Relaxed structures from a DFT study of an N vacancy near the interface of Si3N4 on the polar faces of GaN

They can include metastable forms and reference structures, such as a clean host or a free molecule. Learned potentials proposed many of the starting structures, and made any amorphous part.

A periodic cell (Ga75H21N145Si50, charge -1), relaxed in r2SCAN:
291
Lattice="11.4786 0 0 -0.4415 11.4701 0 -0.2932 -0.2245 23.9293" pbc="T T T"
H 7.376 10.368 0.027
N 10.186 1.23 0.403
N 0.099 6.563 0.507
N 0.958 3.463 0.725
N 9.25 4.392 0.654
N 1.782 0.446 0.788
N 7.055 1.972 0.813
N 6.204 5.034 0.8
N 2.226 8.839 0.819
N 10.605 9.629 0.764
N 4.34 11.101 0.815
N 3.135 5.753 0.884
N 8.374 7.367 0.923
N 5.319 8.093 0.919
N 4.017 2.727 0.987
N 7.476 10.416 1.028
Ga 8.817 2.491 1.177
Ga 0.442 1.656 1.271
Ga 11.072 4.766 1.272
Ga 1.839 7.003 1.331
Ga 10.213 7.811 1.311
Ga 0.913 10.193 1.346
Ga 9.296 10.987 1.303
Ga 6.58 0.285 1.446
Ga 4.817 6.279 1.45
Ga 3.448 0.924 1.485
Ga 5.83 3.211 1.466
Ga 2.692 4.064 1.529
Ga 7.948 5.567 1.453
Ga 7.064 8.623 1.549
Ga 3.968 9.343 1.5
N 11.047 4.793 3.247
N 0.411 1.728 3.293
N 8.855 2.495 3.253
N 1.748 7.084 3.331
N 10.172 7.836 3.286
N 0.872 10.128 3.33
N 9.278 10.929 3.293
N 6.582 0.197 3.408
N 3.522 0.949 3.433
N 5.738 3.274 3.42
N 7.946 5.552 3.38
N 4.87 6.321 3.414
N 3.957 9.364 3.421
N 2.634 4.002 3.455
N 7.058 8.613 3.46
Ga 9.287 4.255 3.937
Ga 10.589 9.638 3.948
Ga 1.724 0.452 3.977
Ga 10.149 1.236 3.965
Ga 7.088 1.994 3.963
Ga 3.974 2.734 4.04
Ga 0.853 3.489 3.973
Ga 6.175 5.043 4.035
Ga 3.076 5.814 3.994
Ga 0.001 6.565 3.962
Ga 8.415 7.337 4
Ga 2.164 8.857 4.003
Ga 7.511 10.429 3.996
Ga 5.285 8.091 4.06
Ga 4.395 11.157 4.06
N 10.136 1.218 5.943
N 7.052 1.982 5.94
N 0.847 3.501 5.941
N 9.262 4.271 5.909
N -0.028 6.569 5.928
N 8.385 7.345 5.948
N 10.57 9.641 5.918
N 1.723 0.454 5.956
N 3.947 2.741 5.992
N 6.159 5.038 5.977
N 3.06 5.807 5.957
N 5.266 8.098 5.996
N 2.163 8.872 5.959
N 7.494 10.412 5.955
N 4.382 11.157 6.005
Ga 6.6 0.206 6.597
Ga 3.481 0.963 6.617
Ga 0.414 1.728 6.615
Ga 8.809 2.491 6.573
Ga 5.719 3.243 6.592
Ga 2.612 4.02 6.59
Ga 11.019 4.782 6.574
Ga 7.935 5.55 6.552
Ga 4.823 6.301 6.601
Ga 1.74 7.082 6.58
Ga 10.146 7.87 6.579
Ga 7.045 8.624 6.57
Ga 3.926 9.369 6.606
Ga 0.843 10.148 6.609
Ga 9.256 10.907 6.594
N 8.783 2.495 8.532
N 5.691 3.236 8.546
N 11.015 4.789 8.532
N 7.906 5.564 8.493
N 4.809 6.287 8.549
N 1.734 7.088 8.527
N 10.132 7.902 8.536
N 7.018 8.626 8.517
N 3.91 9.355 8.548
N 6.569 0.192 8.561
N 3.466 0.966 8.575
N 0.41 1.726 8.592
N 2.597 4.017 8.554
N 0.837 10.148 8.584
N 9.236 10.906 8.562
Ga 9.228 4.299 9.12
Ga -0.036 6.598 9.132
Ga 8.357 7.354 9.111
Ga 5.252 8.082 9.136
Ga 10.106 1.224 9.19
Ga 7.015 1.977 9.185
Ga 3.918 2.751 9.213
Ga 0.853 3.513 9.235
Ga 6.152 5.017 9.152
Ga 3.03 5.799 9.193
Ga 2.15 8.857 9.216
Ga 7.464 10.396 9.184
Ga 4.337 11.14 9.172
Ga 1.726 0.441 9.277
Ga 10.565 9.677 9.275
N 9.204 4.34 11.044
N 8.347 7.379 11.027
N 10.067 1.24 11.133
N 6.147 4.985 11.105
N 3.006 5.801 11.141
N -0.059 6.634 11.052
N 5.245 8.045 11.072
N 4.28 11.093 11.108
N 6.996 1.958 11.156
N 3.901 2.759 11.17
N 0.831 3.526 11.234
N 2.145 8.832 11.174
N 7.43 10.394 11.155
N 1.722 0.427 11.258
N 10.557 9.743 11.311
Ga 6.476 0.154 11.722
Ga 8.776 2.564 11.691
Ga 10.963 4.867 11.652
Ga 7.876 5.625 11.707
Ga 4.799 6.247 11.703
Ga 10.09 7.899 11.729
Ga 6.996 8.585 11.699
Ga 3.93 9.282 11.747
Ga 0.356 1.709 11.848
Ga 5.672 3.218 11.78
Ga 1.674 7.051 11.814
Ga 3.492 0.964 11.858
Ga 2.603 4.051 11.924
Ga 9.125 10.998 11.869
Ga 0.929 10.105 12.008
H 3.744 1.12 13.442
H 0.214 1.513 13.384
N 8.919 2.952 13.541
N 6.073 -0.012 13.55
N 10.775 5.199 13.579
N 8.064 5.778 13.624
N 4.992 6.094 13.602
N 9.973 7.822 13.625
N 6.956 8.279 13.586
N 1.377 7.132 13.731
N 4.033 8.679 13.734
N 2.926 4.268 13.802
N 8.992 -0.011 13.93
N 5.553 3.133 13.87
H -0.038 4.534 14.01
N 1.545 9.821 13.955
H 6.522 3.379 14.106
Si 9.129 4.573 14.075
Si 8.374 7.422 14.147
H 4.242 9.614 14.119
Si 5.466 7.607 14.191
Si -0.242 6.837 14.261
Si 4.528 4.644 14.364
H 0.418 2.653 14.452
Si 2.356 8.339 14.48
H 9.293 10.968 14.483
Si 5.562 1.321 14.582
Si 6.927 11.171 14.628
Si 8.8 1.714 14.702
N 0.517 3.398 15.146
N 7.223 1.373 15.276
Si 2.141 3.899 15.27
Si 0.865 10.592 15.254
N 1.488 0.798 15.522
N 9.173 4.322 15.74
N 10.636 10.633 15.66
N 4.615 0.453 15.908
N 10.072 1.829 15.875
N 3.322 2.726 15.858
N 5.647 7.654 15.898
N 8.427 7.862 15.851
N 6.552 10.179 15.943
N -0.424 6.783 16.004
N 4.667 4.82 16.096
Si 10.577 3.448 16.173
N 2.762 8.049 16.163
Si -0.145 0.793 16.267
Si 2.982 1.167 16.308
H 9.008 5.106 16.358
N 1.914 5.256 16.387
Si 6.992 8.585 16.447
Si 9.768 7.58 16.888
Si 4.327 7.929 16.898
N 1.243 10.017 16.895
Si 5.22 10.866 16.938
Si 4.485 3.333 16.997
H 6.386 2.069 17.131
Si 0.462 5.747 17.15
Si 3.399 5.384 17.212
Si -0.411 10.191 17.291
N 4.195 9.575 17.54
N 11.04 4.196 17.611
Si 2.461 9.168 17.626
N 5.628 2.359 17.753
H 6.782 6.028 17.794
N 10.255 8.909 17.927
N -0.192 0.315 17.984
N 2.572 1.323 17.971
N 9.361 6.425 18.069
N 4.018 6.698 18.091
N 6.745 0.11 18.211
N 3.427 3.984 18.2
N 7.002 8.752 18.154
H 1.971 0.607 18.355
N 0.564 6.759 18.571
Si 7.883 5.99 18.77
Si 7.277 10.345 18.888
N 9.558 2.199 18.999
Si 2.636 2.709 18.983
Si 9.997 3.873 19.038
Si 5.825 1.289 19.204
H 8.585 2.204 19.293
Si 10.257 0.672 19.357
N 8.312 4.444 19.35
Si 10.527 6.507 19.361
N 2.041 8.88 19.361
N 8.892 10.648 19.443
Si 10.039 9.285 19.633
Si 6.42 8.109 19.726
Si 4.216 6.271 19.822
Si 1.559 7.273 19.941
N 4.867 -0.027 20.024
N 1.258 3.009 19.998
N 10.891 4.973 20.051
N 3.779 2.335 20.184
N 5.362 4.921 20.151
N 2.516 5.854 20.233
N 7.449 6.859 20.214
N 9.85 7.756 20.309
N 4.811 7.915 20.284
N 6.545 9.735 20.323
N 6.386 2.509 20.396
Si 7.073 4.105 20.472
Si 1.074 4.641 20.565
N -0.114 9.893 20.595
Si 1.618 10.119 20.627
N 2.006 0.396 20.666
Si 4.887 3.395 20.798
Si 4.683 9.741 20.825
Si 3.66 0.79 20.898
N 10.797 0.876 21.058
H -0.504 10.72 21.078
Si 0.857 1.656 21.151
N 0.667 7.289 21.548
Si 8.657 7.313 21.468
H 0.077 8.12 21.541
N 3.044 9.921 21.71
Si 7.159 10.012 21.935
N 8.245 0.16 22.172
N 9.448 2.91 22.213
N 7.253 4.551 22.162
N 0.821 4.683 22.274
N 9.551 5.978 22.344
N 8.108 8.662 22.322
H 7.432 0.738 22.408
Si 9.602 1.282 22.387
N 5.435 10.1 22.425
N 4.63 3.685 22.466
N 4.01 0.999 22.566
Si -0.153 6.09 22.625
H 5.296 6.233 22.668
Si 8.863 4.347 22.774
Si 1.242 3.145 22.97
Si 5.767 4.866 22.98
Si 4.002 10.857 22.994
Si 3.567 2.556 23.194
H 2.004 8.625 23.726
H 10.249 9.405 23.672
H 8.011 7.303 23.841
H 5.054 7.916 23.828

A periodic cell (Ga75H21N145Si50, charge +2, net moment 1 μB), relaxed in r2SCAN:
291
Lattice="11.4786 0 0 -0.4415 11.4701 0 -0.2932 -0.2245 23.9293" pbc="T T T"
H 7.193 10.399 0.012
N 10.08 1.231 0.382
N 0.065 6.596 0.54
N 6.678 2.065 0.63
N 0.801 3.475 0.675
N 9.19 4.422 0.665
N 1.702 0.461 0.753
N 6.214 5.066 0.815
N 3.104 5.777 0.821
N 2.167 8.842 0.824
N 10.551 9.657 0.759
N 4.28 11.049 0.805
N 4.058 2.699 0.909
N 8.339 7.42 0.921
N 5.276 8.104 0.9
N 7.383 10.476 1
Ga 8.675 2.528 1.132
Ga 0.382 1.662 1.304
Ga 2.654 4.034 1.279
Ga 10.181 7.852 1.337
Ga 0.862 10.204 1.346
Ga 9.22 10.972 1.3
Ga 3.373 0.93 1.438
Ga 11.018 4.82 1.359
Ga 4.773 6.303 1.421
Ga 1.81 7.004 1.358
Ga 6.452 0.284 1.467
Ga 7.922 5.639 1.493
Ga 3.9 9.313 1.527
Ga 7.005 8.658 1.55
Ga 5.719 3.402 1.717
N 8.73 2.496 3.158
N 0.34 1.735 3.282
N 2.584 3.986 3.297
N 10.983 4.806 3.282
N 1.706 7.079 3.334
N 10.128 7.851 3.296
N 0.823 10.132 3.323
N 9.212 10.936 3.273
N 6.519 0.235 3.389
N 3.461 0.953 3.395
N 7.9 5.577 3.399
N 4.826 6.324 3.389
N 3.907 9.366 3.432
N 7.005 8.629 3.454
N 5.687 3.305 3.554
Ga 10.074 1.243 3.938
Ga 0.828 3.5 3.947
Ga 9.22 4.259 3.94
Ga 1.67 0.451 3.976
Ga 7.026 1.99 4.034
Ga 3.866 2.737 4.04
Ga 3.028 5.78 3.952
Ga -0.043 6.584 3.988
Ga 8.374 7.367 4.022
Ga 2.112 8.856 4.015
Ga 10.542 9.654 3.956
Ga 7.451 10.439 4
Ga 6.135 5.108 4.103
Ga 5.232 8.094 4.068
Ga 4.323 11.165 4.061
N 1.681 0.456 5.945
N 10.083 1.231 5.91
N 0.817 3.505 5.913
N 9.216 4.262 5.897
N 3.024 5.793 5.927
N -0.068 6.574 5.937
N 10.527 9.651 5.915
N 7.445 10.419 5.947
N 7.012 1.982 5.967
N 3.894 2.743 5.983
N 6.123 5.054 6.014
N 8.348 7.353 5.956
N 5.226 8.098 5.997
N 2.122 8.871 5.962
N 4.339 11.163 5.998
Ga 6.553 0.2 6.616
Ga 3.436 0.965 6.622
Ga 0.373 1.733 6.597
Ga 8.773 2.493 6.593
Ga 5.667 3.25 6.6
Ga 2.569 4.023 6.599
Ga 10.984 4.779 6.563
Ga 7.906 5.558 6.57
Ga 4.771 6.308 6.616
Ga 1.711 7.074 6.577
Ga 10.111 7.88 6.588
Ga 7.004 8.627 6.579
Ga 3.886 9.371 6.609
Ga 0.804 10.15 6.612
Ga 9.213 10.916 6.589
N 8.759 2.493 8.539
N 10.99 4.783 8.522
N 7.886 5.561 8.504
N 1.715 7.079 8.526
N 10.109 7.901 8.539
N 6.993 8.624 8.521
N 3.886 9.353 8.549
N 6.541 0.188 8.569
N 3.44 0.962 8.577
N 0.382 1.724 8.577
N 5.662 3.233 8.551
N 2.571 4.013 8.561
N 4.778 6.286 8.561
N 0.813 10.145 8.582
N 9.21 10.908 8.553
Ga 9.208 4.295 9.126
Ga -0.058 6.594 9.125
Ga 8.335 7.354 9.116
Ga 5.229 8.082 9.141
Ga 10.085 1.221 9.191
Ga 6.991 1.973 9.187
Ga 3.892 2.743 9.211
Ga 0.823 3.506 9.228
Ga 6.128 5.016 9.152
Ga 3.005 5.793 9.201
Ga 2.126 8.852 9.211
Ga 7.443 10.393 9.185
Ga 4.311 11.135 9.178
Ga 1.698 0.439 9.274
Ga 10.541 9.676 9.269
N 9.194 4.331 11.05
N -0.066 6.626 11.05
N 8.338 7.372 11.033
N 10.061 1.235 11.134
N 6.137 4.978 11.113
N 5.236 8.035 11.082
N 4.272 11.083 11.116
N 6.989 1.95 11.16
N 3.894 2.743 11.181
N 0.822 3.518 11.24
N 2.998 5.785 11.166
N 2.136 8.821 11.174
N 7.425 10.386 11.155
N 1.71 0.421 11.261
N 10.547 9.734 11.306
Ga 10.952 4.862 11.646
Ga 6.472 0.143 11.714
Ga 8.771 2.555 11.695
Ga 7.871 5.618 11.706
Ga 4.796 6.241 11.703
Ga 10.084 7.892 11.721
Ga 6.991 8.581 11.698
Ga 3.92 9.272 11.744
Ga 5.67 3.209 11.761
Ga 1.662 7.047 11.808
Ga 3.482 0.943 11.864
Ga 0.344 1.699 11.852
Ga 2.601 4.025 11.886
Ga 9.123 10.989 11.859
Ga 0.916 10.095 11.993
H 3.752 1.111 13.446
H 0.214 1.531 13.396
N 6.102 -0.025 13.552
N 8.921 2.942 13.552
N 10.771 5.194 13.579
N 8.057 5.768 13.631
N 4.983 6.084 13.618
N 9.984 7.81 13.623
N 6.963 8.271 13.592
N 1.404 7.09 13.744
N 4.041 8.663 13.745
N 9.022 -0.02 13.933
N 5.584 3.115 13.896
N 2.988 4.224 13.852
H -0.04 4.528 13.993
N 1.548 9.79 13.958
H 6.569 3.345 14.086
Si 9.128 4.564 14.079
Si 8.385 7.412 14.145
H 4.248 9.604 14.12
Si 5.476 7.61 14.2
Si -0.236 6.825 14.259
H 0.449 2.674 14.444
Si 4.625 4.628 14.405
Si 2.372 8.322 14.491
H 9.327 10.955 14.476
Si 5.617 1.302 14.578
Si 6.962 11.146 14.622
Si 8.829 1.697 14.705
N 0.534 3.414 15.148
Si 0.892 10.592 15.25
N 7.256 1.349 15.292
Si 2.129 3.931 15.332
N 1.523 0.804 15.525
N 9.184 4.328 15.75
N 10.667 10.644 15.666
N 4.642 0.477 15.911
N 10.092 1.837 15.9
N 3.307 2.765 15.902
N 5.671 7.633 15.91
N 8.453 7.85 15.852
N 6.573 10.159 15.938
N -0.392 6.788 16.009
N 4.73 4.812 16.13
Si 10.593 3.463 16.173
N 2.788 8.035 16.183
Si -0.116 0.799 16.273
Si 3.012 1.158 16.309
H 9.028 5.125 16.353
N 1.956 5.274 16.419
Si 7.02 8.567 16.445
Si 9.798 7.585 16.886
Si 4.357 7.924 16.909
N 1.285 10.03 16.894
Si 5.256 10.857 16.925
Si 4.548 3.339 17.028
H 6.407 2.038 17.108
Si 3.446 5.387 17.238
Si 0.489 5.77 17.161
Si -0.367 10.194 17.288
N 4.231 9.575 17.537
N 11.079 4.212 17.606
Si 2.495 9.175 17.627
N 5.674 2.339 17.758
H 6.804 6.054 17.844
N 10.301 8.91 17.923
N -0.141 0.315 17.997
N 2.609 1.328 17.987
N 9.402 6.439 18.083
N 4.06 6.692 18.117
N 6.805 0.099 18.193
N 3.479 3.976 18.222
N 7.055 8.739 18.156
H 1.898 0.668 18.285
H 8.728 2.161 18.562
N 0.613 6.763 18.592
Si 7.93 6.005 18.789
Si 7.338 10.334 18.872
Si 2.688 2.7 19.02
Si 10.05 3.888 19.032
N 9.617 2.206 19.055
Si 5.885 1.247 19.191
N 8.351 4.432 19.312
Si 10.305 0.673 19.374
Si 10.572 6.514 19.367
N 2.096 8.889 19.369
N 8.945 10.65 19.444
Si 10.1 9.297 19.619
Si 6.483 8.105 19.726
Si 4.265 6.262 19.843
N 4.911 -0.059 20.007
N 1.32 3.017 20.046
Si 1.608 7.29 19.955
N 10.929 4.972 20.058
N 3.829 2.326 20.223
N 5.411 4.891 20.201
N 2.556 5.858 20.273
N 7.509 6.862 20.253
N 9.918 7.776 20.314
N 4.876 7.898 20.286
N 6.603 9.74 20.314
N 6.448 2.456 20.391
Si 7.139 4.048 20.43
Si 1.127 4.662 20.602
N -0.047 9.926 20.567
Si 1.684 10.119 20.647
N 2.099 0.406 20.81
Si 4.955 3.356 20.829
Si 4.747 9.703 20.807
Si 3.768 0.788 20.941
N 10.853 0.904 21.081
H -0.446 10.717 21.09
Si 0.943 1.67 21.186
Si 8.721 7.375 21.469
N 0.724 7.346 21.575
H 0.15 8.189 21.55
N 3.108 9.866 21.715
H 7.449 0.87 21.901
Si 7.226 10.041 21.919
N 8.255 0.264 22.083
N 7.417 4.395 22.146
N 0.774 4.74 22.302
N 8.229 8.747 22.32
Si 9.675 1.247 22.428
N 9.965 3.022 22.448
N 9.594 6.043 22.364
N 5.515 9.995 22.428
N 4.865 3.558 22.528
N 4.325 0.877 22.559
H 5.508 6.182 22.597
Si -0.118 6.194 22.657
Si 8.981 4.439 22.817
Si 0.248 3.21 22.867
Si 5.928 4.823 22.979
Si 4.069 10.699 22.994
Si 4.834 2.161 23.494
H 1.957 8.609 23.733
H 10.176 9.409 23.667
H 7.989 7.346 23.837
H 5.007 7.947 23.81

A periodic cell (Ga75H21N145Si50, charge +3), relaxed in r2SCAN:
291
Lattice="11.4786 0 0 -0.4415 11.4701 0 -0.2932 -0.2245 23.9293" pbc="T T T"
H 7.19 10.404 0.011
N 10.079 1.23 0.382
N 0.06 6.596 0.537
N 6.674 2.064 0.626
N 0.797 3.474 0.677
N 9.188 4.42 0.663
N 1.7 0.462 0.769
N 6.209 5.064 0.809
N 2.166 8.842 0.822
N 10.548 9.658 0.757
N 4.278 11.047 0.805
N 4.055 2.697 0.905
N 3.094 5.771 0.869
N 8.334 7.418 0.916
N 5.272 8.105 0.894
N 7.381 10.476 0.999
Ga 8.672 2.526 1.136
Ga 0.371 1.662 1.31
Ga 2.642 4.005 1.288
Ga 10.171 7.856 1.34
Ga 9.217 10.972 1.304
Ga 3.379 0.926 1.443
Ga 11.011 4.82 1.363
Ga 4.791 6.308 1.422
Ga 1.788 7.019 1.369
Ga 0.856 10.199 1.35
Ga 6.452 0.284 1.469
Ga 7.92 5.638 1.491
Ga 3.9 9.313 1.53
Ga 7.004 8.66 1.55
Ga 5.718 3.399 1.715
N 8.728 2.497 3.156
N 0.339 1.736 3.283
N 2.583 3.99 3.296
N 10.981 4.807 3.282
N 1.704 7.079 3.334
N 10.126 7.853 3.294
N 0.822 10.134 3.322
N 9.212 10.937 3.273
N 6.518 0.236 3.389
N 3.46 0.954 3.395
N 7.897 5.578 3.396
N 4.821 6.325 3.382
N 3.905 9.367 3.431
N 7.003 8.63 3.451
N 5.685 3.306 3.551
Ga 10.071 1.244 3.942
Ga 9.217 4.26 3.942
Ga 1.669 0.453 3.981
Ga 7.025 1.991 4.036
Ga 3.869 2.737 4.043
Ga 0.823 3.502 3.95
Ga 3.027 5.783 3.961
Ga -0.049 6.585 3.991
Ga 8.372 7.369 4.022
Ga 2.113 8.862 4.019
Ga 10.539 9.656 3.959
Ga 7.45 10.441 4.002
Ga 6.135 5.108 4.102
Ga 5.232 8.098 4.069
Ga 4.324 11.167 4.065
N 1.682 0.46 5.946
N 10.084 1.236 5.91
N 0.818 3.509 5.911
N 9.216 4.266 5.897
N 3.024 5.798 5.927
N -0.067 6.577 5.936
N 10.529 9.656 5.915
N 7.446 10.423 5.946
N 7.012 1.986 5.966
N 3.894 2.748 5.982
N 6.123 5.058 6.011
N 8.348 7.356 5.955
N 5.226 8.101 5.994
N 2.122 8.875 5.961
N 4.339 11.168 5.998
Ga 6.554 0.204 6.617
Ga 3.437 0.969 6.625
Ga 0.373 1.736 6.601
Ga 8.773 2.497 6.595
Ga 5.668 3.254 6.601
Ga 2.57 4.027 6.603
Ga 10.984 4.782 6.565
Ga 7.907 5.562 6.571
Ga 4.773 6.313 6.618
Ga 1.71 7.079 6.58
Ga 10.111 7.884 6.589
Ga 7.005 8.631 6.579
Ga 3.887 9.375 6.609
Ga 0.804 10.155 6.615
Ga 9.214 10.921 6.59
N 8.761 2.498 8.54
N 10.993 4.788 8.522
N 7.889 5.567 8.504
N 1.717 7.086 8.525
N 10.112 7.907 8.539
N 6.995 8.629 8.519
N 3.889 9.359 8.549
N 6.544 0.193 8.569
N 3.442 0.971 8.579
N 0.385 1.73 8.579
N 5.663 3.239 8.55
N 2.574 4.021 8.56
N 4.781 6.292 8.559
N 0.816 10.154 8.586
N 9.213 10.915 8.553
Ga 9.21 4.301 9.126
Ga -0.056 6.599 9.124
Ga 8.337 7.359 9.114
Ga 5.233 8.088 9.14
Ga 10.088 1.228 9.191
Ga 6.993 1.979 9.187
Ga 3.894 2.753 9.216
Ga 0.828 3.513 9.232
Ga 6.131 5.022 9.15
Ga 3.008 5.801 9.201
Ga 2.129 8.858 9.21
Ga 7.446 10.398 9.182
Ga 4.313 11.142 9.174
Ga 1.702 0.448 9.276
Ga 10.543 9.682 9.267
N 8.342 7.379 11.033
N 10.066 1.242 11.135
N 9.199 4.337 11.051
N 6.143 4.985 11.109
N -0.063 6.633 11.05
N 5.242 8.043 11.081
N 4.273 11.092 11.114
N 6.992 1.955 11.16
N 3.896 2.757 11.184
N 0.828 3.526 11.241
N 3.004 5.797 11.159
N 2.14 8.83 11.174
N 7.43 10.391 11.152
N 1.721 0.433 11.273
N 10.551 9.742 11.309
Ga 10.958 4.867 11.644
Ga 6.478 0.146 11.705
Ga 8.773 2.561 11.694
Ga 7.874 5.623 11.697
Ga 4.801 6.247 11.698
Ga 10.089 7.898 11.716
Ga 6.995 8.588 11.697
Ga 3.925 9.279 11.737
Ga 5.675 3.218 11.766
Ga 1.669 7.052 11.801
Ga 3.497 0.961 11.856
Ga 0.348 1.711 11.856
Ga 2.602 4.045 11.91
Ga 9.126 10.998 11.856
Ga 0.92 10.105 11.986
H 0.21 1.527 13.399
N 6.094 -0.044 13.542
H 3.842 1.141 13.459
N 8.921 2.947 13.552
N 10.779 5.196 13.581
N 8.069 5.779 13.626
N 5.01 6.082 13.613
N 9.986 7.805 13.623
N 6.967 8.281 13.596
N 1.401 7.11 13.739
N 4.046 8.663 13.745
N 2.971 4.258 13.837
N 9.013 -0.016 13.933
N 5.577 3.121 13.882
H -0.032 4.527 13.994
N 1.553 9.799 13.96
H 6.556 3.344 14.099
Si 9.136 4.566 14.078
Si 8.385 7.422 14.148
H 4.257 9.605 14.116
Si 5.483 7.609 14.197
Si -0.229 6.822 14.261
H 0.443 2.665 14.447
Si 4.598 4.623 14.387
Si 5.563 1.294 14.541
Si 2.377 8.331 14.476
H 9.316 10.958 14.473
Si 6.951 11.151 14.616
Si 8.813 1.7 14.702
N 0.536 3.404 15.153
N 7.227 1.349 15.266
Si 2.144 3.915 15.305
Si 0.885 10.589 15.253
N 1.512 0.798 15.533
N 9.19 4.334 15.749
N 10.66 10.635 15.668
N 4.628 0.454 15.909
N 10.076 1.833 15.904
N 3.313 2.743 15.902
N 5.676 7.629 15.91
N 8.457 7.853 15.855
N 6.568 10.158 15.935
N -0.386 6.787 16.013
N 4.718 4.804 16.12
Si 10.593 3.456 16.171
N 2.795 8.035 16.178
Si -0.13 0.795 16.271
Si 3.001 1.153 16.318
H 9.031 5.129 16.354
N 1.956 5.263 16.416
Si 7.021 8.568 16.444
Si 9.801 7.583 16.887
Si 4.363 7.906 16.912
N 1.28 10.02 16.895
Si 5.253 10.86 16.917
Si 4.534 3.326 17.015
H 6.39 2.019 17.099
Si 3.446 5.371 17.234
Si 0.491 5.757 17.157
Si -0.372 10.191 17.289
N 4.221 9.566 17.526
N 11.075 4.206 17.61
Si 2.488 9.168 17.633
N 5.657 2.317 17.75
H 6.806 6.046 17.843
N 10.305 8.903 17.93
N -0.148 0.31 17.998
N 2.597 1.313 17.996
N 9.405 6.437 18.087
N 4.054 6.682 18.115
N 6.794 0.088 18.194
N 3.482 3.972 18.229
N 7.051 8.737 18.155
H 1.876 0.664 18.296
H 8.726 2.156 18.57
N 0.618 6.75 18.598
Si 7.933 5.999 18.788
Si 7.334 10.33 18.875
Si 2.693 2.694 19.017
Si 10.05 3.879 19.031
N 9.615 2.2 19.063
Si 5.871 1.241 19.189
N 8.36 4.431 19.319
Si 10.304 0.668 19.377
Si 10.574 6.514 19.369
N 2.096 8.881 19.372
N 8.942 10.646 19.447
Si 10.097 9.297 19.621
Si 6.485 8.102 19.725
Si 4.271 6.252 19.838
N 4.907 -0.078 20.007
Si 1.613 7.283 19.96
N 1.336 3.013 20.06
N 10.946 4.968 20.056
N 3.848 2.307 20.206
N 5.417 4.886 20.198
N 2.561 5.853 20.282
N 7.514 6.861 20.253
N 9.918 7.773 20.319
N 4.878 7.89 20.281
N 6.604 9.734 20.318
N 6.453 2.449 20.384
Si 7.143 4.039 20.43
Si 1.148 4.656 20.609
N -0.047 9.919 20.571
Si 1.684 10.115 20.654
N 2.099 0.4 20.818
Si 4.959 3.349 20.822
Si 4.747 9.692 20.811
Si 3.77 0.777 20.94
N 10.855 0.897 21.085
H -0.448 10.709 21.097
Si 0.944 1.663 21.192
Si 8.719 7.371 21.474
N 0.719 7.342 21.573
H 0.154 8.192 21.554
N 3.106 9.854 21.719
H 7.449 0.864 21.901
Si 7.226 10.037 21.922
N 8.255 0.258 22.084
N 7.416 4.389 22.144
N 0.777 4.738 22.307
N 8.229 8.741 22.324
Si 9.674 1.24 22.431
N 9.966 3.018 22.445
N 9.596 6.032 22.355
N 5.514 9.986 22.431
N 4.861 3.553 22.522
N 4.327 0.871 22.557
H 5.502 6.177 22.591
Si -0.121 6.19 22.659
Si 8.978 4.43 22.818
Si 0.245 3.204 22.869
Si 5.926 4.818 22.973
Si 4.07 10.693 22.995
Si 4.835 2.156 23.491
H 1.956 8.611 23.73
H 10.174 9.41 23.665
H 7.983 7.348 23.834
H 5.008 7.952 23.804
